Relaxed point defects in GaAlSbAs (R3m)

Each is one defect in a periodic cell, named by the atoms that it adds and removes. Nearby atoms may have rearranged, and its site needn't be the most stable one. Unless it was free, the lattice is the bulk crystal's, which may come from another functional.

One interstitial As atom (Al12As13Ga12Sb12, charge +2, atomic moments summing to 0.5 μB), loosely relaxed in r2SCAN+rVV10:
49
Lattice="-8.3557 2.4121 -6.8295 -2.0889 -8.4422 -6.8295 -10.4446 1.206 6.8295" pbc="T T T"
Al -10.419 -3.605 -10.486
Sb -8.35 -4.867 -9.511
Sb -12.486 -4.803 -9.429
Ga -8.309 -4.849 -6.883
Ga -10.43 -1.179 -6.862
Ga -16.712 -4.853 -6.814
Ga -12.503 -4.824 -6.76
Ga -4.178 -4.83 -6.792
Ga -8.344 2.398 -6.772
As -16.689 -2.418 -6.157
As -8.338 -2.422 -6.191
As -10.372 -6.068 -6.144
As -14.627 -6.042 -6.072
As -6.249 -6.048 -6.091
As -12.505 -2.371 -6.108
As -10.434 1.208 -6.082
Al -8.215 -2.371 -3.781
Al -10.264 -6.142 -3.704
Al -6.211 -6.059 -3.651
Al -16.81 -2.377 -3.746
Al -4.186 -2.446 -3.668
Al -12.53 -2.233 -3.658
Al -14.622 1.188 -3.681
Al -6.302 1.177 -3.668
Al -14.787 -6.116 -3.63
Al -10.422 1.255 -3.641
As -12.472 -4.844 -3.519
Sb -6.253 -3.666 -2.668
Sb -2.088 -3.597 -2.666
Sb -16.682 -0.001 -2.676
Sb -8.387 -0.019 -2.68
Sb -8.257 -7.288 -2.611
Sb -14.752 -3.557 -2.606
Sb -10.297 -3.545 -2.627
Sb -4.278 -0.07 -2.606
Sb -12.51 0.104 -2.608
Ga -8.318 -0.03 -0.056
Ga -10.434 -3.632 0.004
Ga -6.243 -3.614 -0.04
Ga -16.699 -0.012 -0.045
Ga -12.546 0 0.013
Ga -4.168 -0.013 0.017
As -12.517 -4.823 0.71
As -14.618 -1.205 0.726
As -10.426 -1.209 0.666
As -6.249 -1.219 0.722
As -16.697 2.384 0.726
Al -10.431 -1.319 3.076
Sb -10.47 1.049 4.242

One interstitial As atom (Al12As13Ga12Sb12, charge -2, atomic moments summing to 0.6 μB), loosely relaxed in r2SCAN+rVV10:
49
Lattice="-8.3557 2.4121 -6.8295 -2.0889 -8.4422 -6.8295 -10.4446 1.206 6.8295" pbc="T T T"
Al -10.445 -3.602 -10.472
Sb -12.566 -4.769 -9.504
Sb -8.408 -4.855 -9.427
Ga -10.666 -1.198 -6.882
Ga -16.773 -4.896 -6.84
Ga -8.459 -4.879 -6.795
Ga -12.536 -4.733 -6.84
Ga -4.301 -4.703 -6.769
Ga -6.232 -1.38 -6.77
Ga -14.898 -1.367 -6.522
As -6.38 -6.267 -6.154
As -8.636 -2.386 -6.158
As -10.516 -6.073 -6.068
As -14.576 -5.922 -6.075
As -10.454 1.203 -6.145
As -12.645 -2.382 -5.982
As -16.947 -2.553 -5.922
As -5.975 -3.432 -5.166
Al -4.18 -2.41 -3.888
Al -6.232 -5.808 -3.696
Al -8.147 -2.493 -3.704
Al -10.356 1.256 -3.707
Al -14.631 -6.02 -3.615
Al -10.448 -6.036 -3.621
Al -6.252 1.196 -3.644
Al -16.759 -2.444 -3.51
Al -12.471 -2.417 -3.548
Al -14.592 1.257 -3.549
Sb -8.287 -7.15 -2.652
Sb -10.332 -3.609 -2.653
Sb -2.163 -3.579 -2.709
Sb -8.323 -0.059 -2.676
Sb -4.178 -0.079 -2.708
Sb -12.423 0.059 -2.72
Sb -14.614 -3.608 -2.596
Sb -16.694 -0.004 -2.597
Sb -6.186 -3.57 -2.213
Ga -4.279 -0.178 -0.051
Ga -12.156 0.209 -0.113
Ga -10.533 -3.643 -0.01
Ga -8.273 -0.05 -0.01
Ga -0.018 -0.014 -0.013
As -14.171 -0.949 0.473
As -12.631 -4.802 0.737
As -16.738 2.31 0.735
As -6.289 -1.315 0.846
As -10.32 -1.227 0.756
Al -10.439 -1.228 3.215
Sb -10.441 1.203 4.178

One interstitial Sb atom (Al12As12Ga12Sb13, charge +1), loosely relaxed in r2SCAN+rVV10:
49
Lattice="-8.3557 2.4121 -6.8295 -2.0889 -8.4422 -6.8295 -10.4446 1.206 6.8295" pbc="T T T"
Al -10.576 -3.568 -10.44
Sb -8.459 -4.806 -9.594
Sb -12.586 -4.866 -9.445
As -8.862 -6.269 -7.421
Ga -12.918 -4.694 -6.873
Ga -16.808 -4.776 -6.838
Ga -14.631 -1.16 -6.754
Ga -10.507 -1.212 -6.824
Ga -8.472 2.359 -6.808
Ga -7.65 -4.481 -6.532
Sb -11.011 -6.242 -6.002
As -14.821 -6.024 -6.042
As -5.83 -5.995 -5.984
As -16.679 -2.417 -5.988
As -12.569 -2.382 -6.037
As -8.28 -2.22 -6.032
As -10.534 1.195 -6.046
Al -6.339 1.19 -3.701
Al -14.672 -6.032 -3.601
Al -6.235 -5.991 -3.58
Al -12.54 -2.409 -3.594
Al -8.343 -2.421 -3.588
Al -4.223 -2.374 -3.577
Al -14.665 1.218 -3.606
Al -10.514 1.164 -3.6
Al -16.655 -2.422 -3.518
Al -10.478 -6.014 -3.442
Sb -8.339 -7.217 -2.648
Sb -14.577 -3.645 -2.583
Sb -10.443 -3.581 -2.586
Sb -6.275 -3.609 -2.563
Sb -2.146 -3.599 -2.605
Sb -16.739 0.004 -2.622
Sb -12.597 -0.004 -2.601
Sb -8.415 -0.023 -2.636
Sb -4.249 0.048 -2.634
Ga -14.331 -3.553 0.026
Ga -8.576 -0.316 -0.004
Ga -12.582 0.006 0.029
Ga -16.637 0.088 -0.009
Ga -4.252 0.07 -0.003
Ga -10.408 -3.723 0.052
As -16.767 2.453 0.699
As -12.435 -4.907 0.791
As -10.607 -1.385 0.814
As -14.618 -1.172 0.8
As -6.336 -1.172 0.78
Al -10.489 -1.233 3.246
Sb -10.518 1.181 4.229

One interstitial Sb atom (Al12As12Ga12Sb13, charge +3), loosely relaxed in r2SCAN+rVV10:
49
Lattice="-8.3557 2.4121 -6.8295 -2.0889 -8.4422 -6.8295 -10.4446 1.206 6.8295" pbc="T T T"
Al -10.338 -3.655 -10.44
Sb -8.249 -4.774 -9.433
Sb -12.549 -4.716 -9.443
Ga -10.367 -1.235 -6.858
Ga -8.152 -4.707 -6.835
Ga -14.595 -1.195 -6.768
Ga -16.708 -4.781 -6.738
Ga -12.603 -4.615 -6.671
As -10.404 1.227 -6.254
As -8.277 -2.344 -6.053
As -14.63 -5.973 -6.008
Sb -10.352 -5.988 -6.048
As -6.167 -5.995 -6.049
As -16.647 -2.378 -6.021
As -12.472 -2.268 -6
Al -10.455 1.207 -3.894
Al -6.364 -5.968 -3.62
Al -14.607 -5.938 -3.553
Al -8.363 -2.532 -3.626
Al -16.623 -2.365 -3.596
Al -12.412 -2.42 -3.564
Al -14.572 1.312 -3.564
Al -6.244 1.3 -3.611
Al -4.109 -2.37 -3.541
Al -10.505 -6.076 -3.434
Sb -2.052 -3.668 -2.637
Sb -6.194 -3.567 -2.56
Sb -14.546 -3.53 -2.57
Sb -8.277 -0.074 -2.616
Sb -16.604 0.018 -2.575
Sb -4.189 0.061 -2.634
Sb -8.356 -7.188 -2.529
Sb -10.408 -3.655 -2.533
Sb -12.542 -0.006 -2.497
As -10.334 1.273 -1.365
Ga -12.46 -7.197 -0.002
Ga -4.163 0.081 -0.026
Ga -14.538 -3.598 0.056
Ga -10.402 -3.643 0.088
Ga -8.211 -0.182 0.148
Ga -16.651 0.059 0.051
Ga -12.577 -0.029 0.228
As -12.483 -4.829 0.792
As -10.403 -1.249 0.818
As -6.111 -1.23 0.83
As -16.687 2.452 0.789
As -14.639 -1.216 0.858
Al -10.369 -1.247 3.273
Sb -10.517 1.159 4.233

One interstitial Sb atom (Al12As12Ga12Sb13, charge -1), relaxed in r2SCAN+rVV10:
49
Lattice="-8.3557 2.4121 -6.8295 -2.0889 -8.4422 -6.8295 -10.4446 1.206 6.8295" pbc="T T T"
Al -10.418 -3.622 -10.505
Sb -12.477 -4.849 -9.526
Sb -8.327 -4.822 -9.506
Ga -16.671 -4.984 -6.897
Ga -12.439 -4.865 -6.877
Ga -20.648 -4.79 -6.912
Ga -8.333 -4.827 -6.877
Ga -14.764 -1.419 -6.891
Ga -10.487 -1.163 -6.866
Ga -6.377 -1.311 -6.775
As -14.512 -6.037 -6.172
As -10.145 1.281 -6.197
As -10.355 -6.077 -6.13
As -6.135 -5.821 -6.109
As -16.797 -2.639 -6.107
As -12.543 -2.479 -6.126
As -8.449 -2.455 -6.047
Al -14.482 -5.98 -3.751
Al -10.486 1.212 -3.759
Al -10.358 -6.053 -3.685
Al -6.2 -6.031 -3.663
Al -16.684 -2.427 -3.661
Al -12.499 -2.389 -3.666
Al -14.58 1.142 -3.676
Al -6.233 1.218 -3.664
Al -8.368 -2.434 -3.611
Al -4.137 -2.401 -3.556
Sb -4.053 0.091 -2.807
Sb -8.281 -7.292 -2.723
Sb -10.443 -3.651 -2.655
Sb -14.574 -3.602 -2.675
Sb -6.258 -3.617 -2.653
Sb -2.039 -3.629 -2.661
Sb -8.366 0.023 -2.747
Sb -12.508 -0.011 -2.57
Sb -16.66 -0.05 -2.542
Ga -3.715 0.426 -0.264
Ga -8.578 0.022 -0.14
Ga -10.45 -3.647 -0.018
Ga -14.525 -3.477 -0.034
Ga -12.615 -0.033 0.043
As -12.504 -4.809 0.711
As -16.629 2.32 0.722
Sb -4.805 -1.535 0.828
As -14.659 -1.153 0.827
As -10.593 -1.246 0.755
As -7.443 -1.77 0.999
Al -10.356 -1.256 3.197
Sb -10.357 1.189 4.114

One interstitial Sb atom (Al12As12Ga12Sb13, charge -3), relaxed in r2SCAN+rVV10:
49
Lattice="-8.3557 2.4121 -6.8295 -2.0889 -8.4422 -6.8295 -10.4446 1.206 6.8295" pbc="T T T"
Al -10.425 -3.635 -10.527
Sb -12.549 -4.892 -9.638
Sb -8.34 -4.825 -9.515
Ga -9.78 -0.939 -7.115
Ga -12.577 -5 -6.998
Ga -16.646 -4.869 -6.857
Ga -8.282 -4.804 -6.884
Ga -4.299 -4.806 -6.789
As -9.947 1.458 -6.391
As -10.404 -5.953 -6.182
As -6.282 -6.051 -6.085
As -17.035 -2.474 -6.09
As -8.157 -2.41 -6.102
As -14.634 -6.095 -6.01
Sb -12.049 -0.838 -6.038
As -13.523 -3.015 -5.928
Al -10.668 1.184 -4.043
Al -10.388 -5.939 -3.742
Al -6.265 -5.944 -3.666
Al -16.722 -2.381 -3.651
Al -12.577 -2.283 -3.708
Al -8.335 -2.303 -3.657
Al -14.595 1.24 -3.744
Al -6.18 1.148 -3.613
Al -14.698 -5.993 -3.524
Al -4.15 -2.279 -3.483
Sb -1.976 -3.595 -2.818
Sb -10.469 -3.518 -2.754
Sb -8.485 0.163 -2.817
Sb -8.336 -7.201 -2.692
Sb -16.67 0.044 -2.666
Sb -6.272 -3.562 -2.642
Sb -14.616 -3.537 -2.577
Sb -12.572 0.059 -2.541
Sb -4.178 0.042 -2.325
Ga -8.478 0.067 -0.165
Ga -12.131 -7.071 -0.138
Ga -6.727 -3.665 -0.074
Ga -10.588 -3.503 -0.086
Ga -16.57 -0.021 -0.017
Ga -12.67 -0.007 0.066
As -10.492 -1.112 0.648
As -12.561 -4.739 0.682
As -6.591 -1.283 0.652
As -16.552 2.383 0.746
Ga -4.194 -0.298 0.8
As -14.611 -1.241 0.884
Al -10.354 -1.138 3.074
Sb -10.361 1.292 4.064

One interstitial Sb atom (Al12As12Ga12Sb13, charge +2, atomic moments summing to 0.5 μB), loosely relaxed in r2SCAN+rVV10:
49
Lattice="-8.3557 2.4121 -6.8295 -2.0889 -8.4422 -6.8295 -10.4446 1.206 6.8295" pbc="T T T"
Al -10.297 -3.671 -10.424
Sb -8.214 -4.842 -9.46
Sb -12.513 -4.753 -9.442
Ga -8.176 -4.739 -6.859
Ga -20.854 -4.794 -6.81
Ga -14.598 -1.173 -6.762
Ga -10.374 -1.204 -6.846
Ga -16.739 -4.752 -6.735
Ga -12.64 -4.616 -6.676
As -10.422 1.231 -6.163
Sb -10.38 -5.995 -6.06
As -6.18 -6.011 -6.052
As -8.288 -2.374 -6.079
As -16.665 -2.348 -6.022
As -12.48 -2.258 -5.993
As -14.696 -5.929 -5.942
Al -10.283 1.115 -3.782
Al -6.298 -6.013 -3.621
Al -8.262 -2.537 -3.649
Al -16.616 -2.366 -3.595
Al -12.381 -2.405 -3.556
Al -6.174 1.216 -3.638
Al -14.611 1.317 -3.587
Al -14.586 -5.924 -3.501
Al -4.108 -2.392 -3.534
Al -10.456 -6.049 -3.44
Sb -8.201 -0.118 -2.694
Sb -2.032 -3.67 -2.636
Sb -10.35 -3.623 -2.553
Sb -6.162 -3.632 -2.555
Sb -14.521 -3.506 -2.558
Sb -16.639 0.028 -2.599
Sb -4.123 0.03 -2.6
Sb -8.321 -7.189 -2.53
Sb -12.574 0.026 -2.529
As -10.565 1.335 -1.251
Ga -8.248 -0.145 -0.012
Ga -4.167 0.048 0.01
Ga -16.687 0.056 0.029
Ga -14.553 -3.601 0.068
Ga -10.426 -3.606 0.072
Ga -12.645 0.016 0.224
As -12.491 -4.823 0.801
As -10.434 -1.203 0.782
As -6.172 -1.204 0.811
As -16.699 2.45 0.768
As -14.677 -1.216 0.863
Al -10.386 -1.21 3.239
Sb -10.469 1.183 4.244

One interstitial Sb atom (Al12As12Ga12Sb13, charge -2, atomic moments summing to 0.6 μB), loosely relaxed in r2SCAN+rVV10:
49
Lattice="-8.3557 2.4121 -6.8295 -2.0889 -8.4422 -6.8295 -10.4446 1.206 6.8295" pbc="T T T"
Al -10.43 -3.612 -10.497
Sb -12.525 -4.911 -9.611
Sb -8.347 -4.814 -9.5
Ga -9.808 -0.918 -7.081
Ga -12.58 -4.986 -6.983
Ga -8.309 -4.825 -6.866
Ga -4.318 -4.859 -6.766
Ga -16.684 -4.821 -6.836
As -10.063 1.503 -6.254
As -6.312 -6.129 -6.072
As -10.428 -5.936 -6.141
As -17.009 -2.417 -6.092
As -8.151 -2.412 -6.11
As -14.659 -6.067 -6.049
Sb -12.052 -0.818 -5.976
As -13.528 -3.021 -5.887
Al -10.504 1.088 -3.863
Al -10.414 -5.943 -3.7
Al -16.73 -2.386 -3.655
Al -8.322 -2.359 -3.665
Al -12.607 -2.331 -3.668
Al -14.628 1.229 -3.685
Al -6.242 1.21 -3.656
Al -6.272 -6.03 -3.641
Al -14.626 -5.948 -3.597
Al -4.174 -2.382 -3.552
Sb -1.98 -3.57 -2.787
Sb -8.369 -7.212 -2.661
Sb -10.475 -3.517 -2.734
Sb -16.699 0.033 -2.667
Sb -8.378 0.065 -2.713
Sb -6.274 -3.625 -2.638
Sb -12.569 0.048 -2.557
Sb -4.16 0.028 -2.609
Sb -14.656 -3.556 -2.544
Ga -12.222 -7.02 -0.093
Ga -10.576 -3.471 -0.072
Ga -8.414 0.085 -0.054
Ga -6.651 -3.626 -0.042
Ga -4.137 -0.215 0.048
Ga -16.573 -0.01 -0.016
Ga -12.66 0.006 0.063
As -12.559 -4.693 0.713
As -6.432 -1.203 0.689
As -10.472 -1.087 0.655
As -16.607 2.405 0.723
As -14.615 -1.263 0.836
Al -10.368 -1.127 3.076
Sb -10.391 1.281 4.11

One interstitial Ga atom (Al12As12Ga13Sb12, charge +3), relaxed in r2SCAN+rVV10:
49
Lattice="-8.3557 2.4121 -6.8295 -2.0889 -8.4422 -6.8295 -10.4446 1.206 6.8295" pbc="T T T"
Al -10.495 -3.848 -10.546
Sb -12.607 -4.861 -9.482
Sb -8.329 -4.811 -9.453
Ga -20.796 -4.769 -6.803
Ga -16.684 -4.79 -6.808
Ga -12.542 -4.826 -6.833
Ga -8.37 -4.831 -6.82
Ga -10.403 -1.337 -6.761
Ga -14.604 -1.193 -6.782
As -14.611 -6.017 -6.079
As -10.449 -6.034 -6.126
As -6.26 -5.954 -6.052
As -16.681 -2.394 -6.065
As -12.531 -2.425 -6.065
As -8.29 -2.441 -6.053
As -10.416 1.223 -6.145
Al -10.339 -5.971 -3.715
Al -6.49 1.272 -3.716
Al -6.301 -5.982 -3.613
Al -14.655 -5.921 -3.64
Al -8.334 -2.468 -3.614
Al -16.684 -2.392 -3.634
Al -12.509 -2.412 -3.622
Al -4.175 -2.409 -3.597
Al -14.612 1.228 -3.621
Al -10.511 1.168 -3.609
Sb -8.426 -0.048 -2.654
Sb -8.376 -7.231 -2.612
Sb -2.019 -3.826 -2.645
Sb -14.605 -3.56 -2.601
Sb -10.454 -3.64 -2.612
Sb -6.239 -3.601 -2.568
Sb -16.659 -0.007 -2.6
Sb -12.568 -0.018 -2.626
Sb -4.318 0.169 -2.642
Ga -2.191 -1.268 -1.909
Ga -14.618 -3.572 0.022
Ga -10.401 -3.613 0.022
Ga -16.672 -0.016 0.023
Ga -12.507 0.02 0.009
Ga -8.364 -0.007 -0.004
Ga -4.267 0.105 0.071
As -12.517 -4.782 0.716
As -10.432 -1.201 0.747
As -16.668 2.408 0.716
As -14.568 -1.172 0.794
As -6.277 -1.194 0.765
Al -10.374 -1.285 3.187
Sb -10.428 1.219 4.181

One interstitial Ga atom (Al12As12Ga13Sb12, charge +2, atomic moments summing to 0.5 μB), relaxed in r2SCAN+rVV10:
49
Lattice="-8.3557 2.4121 -6.8295 -2.0889 -8.4422 -6.8295 -10.4446 1.206 6.8295" pbc="T T T"
Al -10.456 -3.804 -10.528
Sb -12.565 -4.839 -9.464
Sb -8.306 -4.796 -9.453
Ga -20.82 -4.781 -6.818
Ga -16.687 -4.803 -6.816
Ga -12.538 -4.828 -6.822
Ga -8.36 -4.825 -6.821
Ga -4.187 -4.804 -6.817
Ga -10.443 -1.314 -6.766
Ga -14.62 -1.203 -6.81
Ga -6.258 -1.219 -6.815
As -14.616 -6.033 -6.084
As -10.437 -6.025 -6.113
As -6.266 -5.987 -6.053
As -16.694 -2.401 -6.075
As -12.552 -2.434 -6.054
As -8.322 -2.43 -6.053
As -10.445 1.206 -6.083
Al -10.299 -5.948 -3.693
Al -6.432 1.289 -3.699
Al -14.64 -5.973 -3.645
Al -6.271 -6.005 -3.613
Al -16.676 -2.388 -3.64
Al -12.527 -2.423 -3.612
Al -8.338 -2.429 -3.613
Al -4.193 -2.419 -3.625
Al -14.625 1.218 -3.613
Al -10.486 1.181 -3.573
Sb -2.069 -3.785 -2.661
Sb -4.313 0.102 -2.655
Sb -8.335 -7.24 -2.618
Sb -14.617 -3.599 -2.615
Sb -10.439 -3.6 -2.618
Sb -6.255 -3.611 -2.603
Sb -16.689 0.001 -2.613
Sb -12.567 -0.02 -2.629
Sb -8.383 -0.021 -2.633
Ga -2.116 -1.222 -1.866
Ga -10.415 -3.608 0.012
Ga -12.538 -0.002 0.001
Ga -8.364 0.001 0.009
Ga -4.27 0.059 0.069
As -12.52 -4.79 0.721
As -10.445 -1.198 0.744
As -16.679 2.412 0.72
As -14.611 -1.196 0.769
As -6.296 -1.208 0.775
Al -10.403 -1.248 3.183
Sb -10.352 1.262 4.14

One interstitial Al atom (Al13As12Ga12Sb12, charge +3), relaxed in r2SCAN+rVV10:
49
Lattice="-8.3557 2.4121 -6.8295 -2.0889 -8.4422 -6.8295 -10.4446 1.206 6.8295" pbc="T T T"
Al -10.457 -3.801 -10.523
Sb -12.578 -4.824 -9.475
Sb -8.319 -4.803 -9.449
Ga -20.784 -4.761 -6.787
Ga -16.687 -4.799 -6.818
Ga -12.543 -4.832 -6.828
Ga -8.378 -4.833 -6.82
Ga -4.191 -4.791 -6.82
Ga -14.624 -1.207 -6.822
Ga -6.246 -1.23 -6.817
Ga -10.433 -1.339 -6.749
As -14.615 -6.033 -6.083
As -10.451 -6.032 -6.112
As -6.269 -5.974 -6.059
As -16.694 -2.402 -6.078
As -12.556 -2.43 -6.068
As -8.311 -2.437 -6.058
As -10.433 1.217 -6.129
Al -10.314 -5.958 -3.694
Al -6.428 1.285 -3.693
Al -14.633 -5.952 -3.642
Al -6.3 -6.007 -3.617
Al -8.357 -2.451 -3.616
Al -16.69 -2.397 -3.646
Al -12.531 -2.415 -3.625
Al -4.198 -2.424 -3.622
Al -14.622 1.209 -3.627
Al -10.463 1.196 -3.575
Sb -8.357 -7.255 -2.619
Sb -2.06 -3.752 -2.64
Sb -14.621 -3.581 -2.612
Sb -10.464 -3.614 -2.618
Sb -6.262 -3.612 -2.608
Sb -16.679 -0.013 -2.61
Sb -12.55 -0.01 -2.647
Sb -8.378 -0.038 -2.647
Sb -4.276 0.091 -2.639
Al -2.112 -1.224 -1.817
Ga -10.41 -3.61 0.012
Ga -12.518 0.009 -0.01
Ga -8.369 -0.001 0.002
Ga -4.292 0.082 0.079
As -12.527 -4.773 0.726
As -10.443 -1.197 0.747
As -16.667 2.396 0.726
As -14.584 -1.182 0.768
As -6.296 -1.215 0.76
Al -10.383 -1.252 3.188
Sb -10.38 1.246 4.174

One interstitial Al atom (Al13As12Ga12Sb12, charge +1), relaxed in r2SCAN+rVV10:
49
Lattice="-8.3557 2.4121 -6.8295 -2.0889 -8.4422 -6.8295 -10.4446 1.206 6.8295" pbc="T T T"
Al -10.433 -3.598 -10.386
Sb -12.536 -4.813 -9.457
Sb -8.351 -4.819 -9.397
Al -6.302 -3.635 -7.689
Ga -16.67 -4.78 -6.85
Ga -12.616 -4.812 -6.824
Ga -10.456 -1.194 -6.804
Ga -8.366 2.402 -6.767
Ga -8.588 -4.962 -6.696
As -6.258 -6.012 -6.083
As -16.64 -2.372 -6.137
As -12.526 -2.412 -6.058
As -8.337 -2.415 -6.081
As -10.641 -6.139 -6.001
As -14.648 -6.016 -6.05
As -10.426 1.217 -6.021
Al -16.708 -2.408 -3.705
Al -14.629 -6.054 -3.6
Al -10.494 -6.059 -3.564
Al -6.266 -6.02 -3.618
Al -12.526 -2.393 -3.611
Al -8.349 -2.414 -3.616
Al -4.188 -2.42 -3.643
Al -14.599 1.2 -3.609
Al -10.437 1.21 -3.579
Al -6.24 1.207 -3.553
Sb -8.362 -7.239 -2.653
Sb -10.449 -3.624 -2.651
Sb -14.609 -3.63 -2.622
Sb -6.261 -3.613 -2.64
Sb -2.109 -3.599 -2.612
Sb -16.715 0.02 -2.619
Sb -12.523 0.002 -2.611
Sb -8.347 -0.005 -2.627
Sb -4.166 -0.027 -2.615
Ga -10.386 -3.608 -0.02
Ga -6.211 -3.585 -0.015
Ga -8.387 -0.071 0.006
Ga -12.512 0.007 0.02
Ga -4.172 -0.015 0.024
Ga -14.446 -3.732 0.072
Ga -16.717 0.206 0.077
As -14.617 -1.208 0.735
As -12.388 -4.847 0.828
As -10.441 -1.238 0.78
As -6.264 -1.196 0.774
As -16.656 2.547 0.83
Al -10.471 -1.204 3.23
Sb -10.469 1.189 4.271

One interstitial Al atom (Al13As12Ga12Sb12, charge +2, atomic moments summing to 0.5 μB), relaxed in r2SCAN+rVV10:
49
Lattice="-8.3557 2.4121 -6.8295 -2.0889 -8.4422 -6.8295 -10.4446 1.206 6.8295" pbc="T T T"
Al -10.439 -3.583 -10.387
Sb -12.522 -4.823 -9.458
Sb -8.348 -4.819 -9.401
Al -6.285 -3.628 -7.736
Ga -16.67 -4.803 -6.845
Ga -12.589 -4.811 -6.827
Ga -14.575 -1.177 -6.823
Ga -10.476 -1.192 -6.819
Ga -8.387 2.395 -6.805
Ga -8.535 -4.929 -6.701
As -6.258 -6.022 -6.074
As -16.666 -2.386 -6.132
As -8.343 -2.408 -6.073
As -10.578 -6.106 -6.014
As -14.634 -6.022 -6.048
As -12.53 -2.417 -6.049
As -10.439 1.209 -6.031
Al -16.698 -2.404 -3.709
Al -14.637 -6.074 -3.604
Al -10.453 -6.037 -3.57
Al -6.259 -6.029 -3.602
Al -12.527 -2.388 -3.603
Al -8.348 -2.407 -3.601
Al -4.224 -2.442 -3.622
Al -14.593 1.195 -3.602
Al -10.44 1.208 -3.589
Al -6.233 1.193 -3.557
Sb -8.354 -7.248 -2.642
Sb -14.608 -3.643 -2.608
Sb -10.45 -3.613 -2.641
Sb -6.286 -3.632 -2.617
Sb -2.119 -3.591 -2.617
Sb -16.723 0.026 -2.608
Sb -12.521 0.002 -2.61
Sb -8.349 0.009 -2.628
Sb -4.169 -0.044 -2.62
Ga -10.406 -3.594 -0.015
Ga -8.372 -0.053 0.002
Ga -12.51 0.011 0.008
Ga -4.181 -0.034 0.009
Ga -14.458 -3.714 0.091
Ga -16.71 0.191 0.091
As -14.624 -1.207 0.748
As -12.407 -4.864 0.822
As -10.442 -1.221 0.782
As -6.269 -1.198 0.783
As -16.684 2.543 0.822
Al -10.488 -1.197 3.227
Sb -10.443 1.208 4.237

Sb in place of one Al atom (Al24As25Ga25Sb26, charge +2), relaxed in r2SCAN+rVV10:
100
Lattice="-10.4446 -6.0302 6.8295 0 12.0604 6.8295 -10.4446 6.0302 -6.8295" pbc="T T T"
Al -12.543 4.821 -3.621
Al -8.348 4.823 -3.62
Al -10.444 8.453 -3.619
Sb -14.627 3.618 -2.639
Sb -10.445 3.628 -2.646
Sb -6.264 3.622 -2.636
Sb -12.53 7.236 -2.649
Sb -8.356 7.238 -2.65
Sb -10.442 10.86 -2.638
Ga -0.005 -0.004 0.004
Ga -10.443 3.541 -0.019
Ga -14.644 3.606 -0.011
Ga -6.243 3.604 -0.007
Ga -2.08 3.6 0.003
Ga -12.598 7.276 -0.023
Ga -8.287 7.277 -0.023
Ga -10.444 10.884 -0.011
Ga -8.365 14.488 0.002
As -10.441 6.032 0.633
As -12.545 2.4 0.737
As -8.342 2.397 0.736
As -14.636 6.024 0.74
As -6.249 6.025 0.739
As -12.538 9.669 0.734
As -8.35 9.67 0.734
As -16.72 2.407 0.757
As -4.169 2.4 0.756
As -10.45 13.283 0.756
Al -14.616 -1.208 3.212
Al -10.45 -1.225 3.221
Al -6.276 -1.214 3.209
Al -12.515 2.335 3.171
Al -8.372 2.326 3.169
Al -16.709 2.416 3.202
Al -4.179 2.41 3.202
Al -18.798 6.037 3.213
Al -2.086 6.034 3.213
Al -14.671 6.076 3.174
Al -6.215 6.064 3.173
Al -16.727 9.65 3.22
Al -4.183 9.646 3.217
Al -12.613 9.684 3.167
Al -8.293 9.685 3.168
Al -14.637 13.266 3.207
Al -10.449 13.273 3.201
Al -6.259 13.27 3.21
Sb -10.44 6.045 3.268
Sb -12.54 -2.419 4.198
Sb -8.357 -2.414 4.195
Sb -14.627 1.212 4.197
Sb -10.445 1.186 4.219
Sb -6.259 1.205 4.198
Sb -12.682 4.727 4.246
Sb -8.204 4.717 4.247
Sb -16.709 4.821 4.193
Sb -4.175 4.814 4.192
Sb -18.807 8.441 4.198
Sb -14.633 8.448 4.215
Sb -6.275 8.438 4.208
Sb -2.102 8.438 4.196
Sb -10.453 8.648 4.249
Sb -16.713 12.058 4.195
Sb -12.533 12.075 4.196
Sb -8.363 12.077 4.194
Sb -4.187 12.053 4.195
Ga -8.365 -2.428 6.829
Ga -14.595 1.2 6.831
Ga -6.292 1.198 6.832
Ga -16.699 4.849 6.826
Ga -4.194 4.84 6.824
Ga -6.262 8.443 6.845
Ga -2.096 8.451 6.828
Ga -12.551 12.039 6.829
Ga -8.348 12.036 6.827
Ga -4.172 12.049 6.829
Ga -16.728 12.058 6.828
Ga -10.444 1.178 6.86
Ga -12.528 4.822 6.916
Ga -8.367 4.818 6.917
Ga -10.451 8.435 6.918
Ga -14.643 8.453 6.856
As -10.443 -3.627 7.594
As -12.531 -0.019 7.595
As -8.356 -0.018 7.594
As -14.632 3.611 7.593
As -10.448 3.597 7.606
As -6.263 3.609 7.595
As -16.725 7.247 7.592
As -12.55 7.24 7.6
As -8.353 7.237 7.598
As -4.178 7.24 7.588
As -18.808 10.86 7.593
As -14.636 10.861 7.593
As -10.449 10.863 7.597
As -6.262 10.851 7.589
As -2.089 10.854 7.592
Al -10.455 3.615 10.063
Al -12.54 7.228 10.059
Al -8.361 7.232 10.057
Sb -10.449 6.029 11.026
